Relaxed structures: Pnma HfSi(110) on Fm-3m Cu(100)

1 cell of HfSi(110) on 6 of Cu(100), with [001] along [011]; the film is strained by −3.1% and −3.3% in the plane and +1.9% along its normal. The learned potential PET-MAD placed the film on the substrate, for up to three pairs of terminations. DFT then relaxed up to 6 Å on each side of the interface, with the rest of the substrate held and the rest of the film rigid, and the same atoms of each slab alone.

The interface (42 Cu, 14 Hf and 14 Si atoms), relaxed in r2SCAN+rVV10:
70
Lattice="5.0479 0 0 0 7.5718 0 0 0 38.4" pbc="T T F"
Cu 0 2.523 7.537
Cu 2.524 2.523 7.537
Cu 0 5.047 7.537
Cu 2.524 5.047 7.537
Cu 0 7.57 7.537
Cu 2.524 7.57 7.537
Cu 1.261 1.261 9.255
Cu 3.785 1.261 9.255
Cu 1.261 3.784 9.255
Cu 3.785 3.784 9.255
Cu 1.261 6.308 9.255
Cu 3.785 6.308 9.255
Cu 0.001 0.001 11.033
Cu 2.525 0.001 11.033
Cu 0.001 2.525 11.033
Cu 2.525 2.525 11.033
Cu 0.001 5.049 11.033
Cu 2.525 5.049 11.033
Cu 1.262 1.262 12.786
Cu 3.786 1.262 12.786
Cu 1.262 3.786 12.786
Cu 3.786 3.786 12.786
Cu 1.262 6.31 12.786
Cu 3.786 6.31 12.786
Cu 2.534 7.543 14.528
Cu 5.038 7.548 14.542
Cu 2.522 2.548 14.566
Cu 5.04 2.545 14.582
Cu 0.001 5.068 14.606
Cu 2.528 5.068 14.586
Cu 1.266 1.182 16.223
Cu 3.763 1.207 16.27
Cu 1.279 3.831 16.344
Cu 3.751 3.846 16.385
Cu 1.302 6.353 16.41
Cu 3.785 6.375 16.426
Cu 2.494 2.347 17.938
Cu 0.016 2.351 17.884
Cu 5.047 5.136 18.038
Cu 2.604 5.568 18.472
Cu 1.304 0.181 18.619
Cu 3.829 0.332 18.759
Si 1.278 3.731 19.421
Hf 3.809 3.152 20.049
Hf 0.043 6.024 20.49
Si 2.595 5.3 20.842
Si 0.146 1.02 20.873
Hf 2.607 0.233 21.573
Hf 1.29 3.143 22.094
Si 3.778 2.344 22.538
Si 1.261 5.676 22.814
Hf 3.824 4.885 23.259
Hf 0.069 0.265 23.686
Si 2.644 7.053 24.191
Si 0.1 2.776 24.481
Hf 2.577 2.002 24.919
Hf 1.272 4.954 25.422
Si 3.742 4.162 25.863
Si 1.216 7.48 26.121
Hf 3.799 6.689 26.607
Hf 0.028 2.054 27.105
Si 2.587 1.27 27.523
Si 0.07 4.577 27.791
Hf 2.541 3.784 28.259
Hf 1.281 6.707 28.677
Si 3.764 5.914 29.326
Si 1.288 1.584 29.654
Hf 3.839 0.889 29.822
Hf 0.057 3.788 30.304
Si 2.584 3.073 30.963

The strained slab of Pnma HfSi(110) alone (14 Hf and 14 Si atoms), relaxed in r2SCAN+rVV10:
28
Lattice="5.0479 0 0 0 7.5718 0 0 0 25.6" pbc="T T F"
Si 1.306 3.888 7.01
Hf 3.839 3.169 7.663
Hf 0.056 6.045 8.132
Si 2.616 5.379 8.28
Si 0.135 1.016 8.624
Hf 2.613 0.229 9.285
Hf 1.332 3.172 9.687
Si 3.799 2.375 10.157
Si 1.285 5.685 10.43
Hf 3.837 4.902 10.864
Hf 0.076 0.273 11.347
Si 2.655 7.051 11.845
Si 0.13 2.796 12.096
Hf 2.6 2.013 12.537
Hf 1.291 4.967 13.051
Si 3.761 4.175 13.491
Si 1.235 7.493 13.75
Hf 3.818 6.702 14.236
Hf 0.047 2.066 14.733
Si 2.606 1.283 15.152
Si 0.088 4.589 15.42
Hf 2.559 3.797 15.888
Hf 1.3 6.72 16.306
Si 3.782 5.927 16.955
Si 1.306 1.597 17.282
Hf 3.857 0.902 17.45
Hf 0.076 3.801 17.933
Si 2.602 3.086 18.591

The interface (42 Cu, 14 Hf and 14 Si atoms), relaxed in r2SCAN+rVV10:
70
Lattice="5.0479 0 0 0 7.5718 0 0 0 36" pbc="T T F"
Cu 0 2.523 6.575
Cu 2.524 2.523 6.575
Cu 0 5.047 6.575
Cu 2.524 5.047 6.575
Cu 0 7.57 6.575
Cu 2.524 7.57 6.575
Cu 1.261 1.261 8.293
Cu 3.785 1.261 8.293
Cu 1.261 3.784 8.293
Cu 3.785 3.784 8.293
Cu 1.261 6.308 8.293
Cu 3.785 6.308 8.293
Cu 0.001 0.001 10.071
Cu 2.525 0.001 10.071
Cu 0.001 2.525 10.071
Cu 2.525 2.525 10.071
Cu 0.001 5.049 10.071
Cu 2.525 5.049 10.071
Cu 1.262 1.262 11.825
Cu 3.786 1.262 11.825
Cu 1.262 3.786 11.825
Cu 3.786 3.786 11.825
Cu 1.262 6.31 11.825
Cu 3.786 6.31 11.825
Cu 5.042 0 13.577
Cu 2.532 2.513 13.621
Cu 5.039 2.515 13.62
Cu 0.005 5.048 13.6
Cu 2.532 5.042 13.614
Cu 2.533 7.569 13.585
Cu 1.26 3.789 15.348
Cu 1.246 1.205 15.37
Cu 3.78 1.197 15.406
Cu 3.81 3.788 15.428
Cu 3.808 6.323 15.373
Cu 1.269 6.357 15.361
Cu 2.493 2.507 17.025
Cu 0.095 5.034 17.112
Cu 2.501 5.223 17.115
Cu 5.033 2.307 17.187
Cu 0.033 7.467 17.321
Cu 2.5 0.095 17.365
Si 1.253 3.21 18.925
Hf 3.743 3.875 18.925
Si 3.79 6.498 19.041
Hf 1.217 5.75 19.744
Hf 5.009 1.104 20.136
Si 2.464 0.372 20.533
Si 5.024 3.577 21.071
Hf 2.497 2.83 21.466
Hf 3.787 5.792 21.827
Si 1.317 5.018 22.355
Si 3.823 0.727 22.596
Hf 1.266 7.528 23.047
Hf 5.021 2.884 23.598
Si 2.439 2.099 24.033
Si 4.961 5.424 24.306
Hf 2.495 4.648 24.739
Hf 3.782 0.005 25.252
Si 1.296 6.803 25.691
Si 3.837 2.524 25.929
Hf 1.251 1.738 26.437
Hf 5.046 4.662 26.894
Si 2.485 3.891 27.321
Si 4.999 7.143 27.766
Hf 2.508 6.389 28.036
Hf 3.773 1.777 28.486
Si 1.309 0.927 29.175
Si 3.743 4.335 29.383
Hf 1.212 3.492 29.543

The strained slab of Pnma HfSi(110) alone (14 Hf and 14 Si atoms), relaxed in r2SCAN+rVV10:
28
Lattice="5.0479 0 0 0 7.5718 0 0 0 24" pbc="T T F"
Hf 3.78 3.961 6.592
Si 1.255 3.118 6.739
Si 3.892 6.508 6.959
Hf 1.28 5.664 7.654
Hf 0.021 1.073 8.088
Si 2.505 0.307 8.368
Si 5.036 3.571 8.822
Hf 2.545 2.797 9.24
Hf 3.816 5.737 9.721
Si 1.337 4.952 10.206
Si 3.845 0.675 10.453
Hf 1.292 7.473 10.909
Hf 5.037 2.84 11.396
Si 2.459 2.057 11.858
Si 4.99 5.368 12.145
Hf 2.524 4.592 12.578
Hf 3.811 7.521 13.09
Si 1.325 6.747 13.529
Si 3.865 2.468 13.768
Hf 1.28 1.682 14.276
Hf 0.027 4.606 14.733
Si 2.514 3.835 15.16
Si 5.028 7.087 15.605
Hf 2.537 6.332 15.875
Hf 3.802 1.721 16.325
Si 1.338 0.871 17.014
Si 3.772 4.278 17.222
Hf 1.241 3.436 17.382
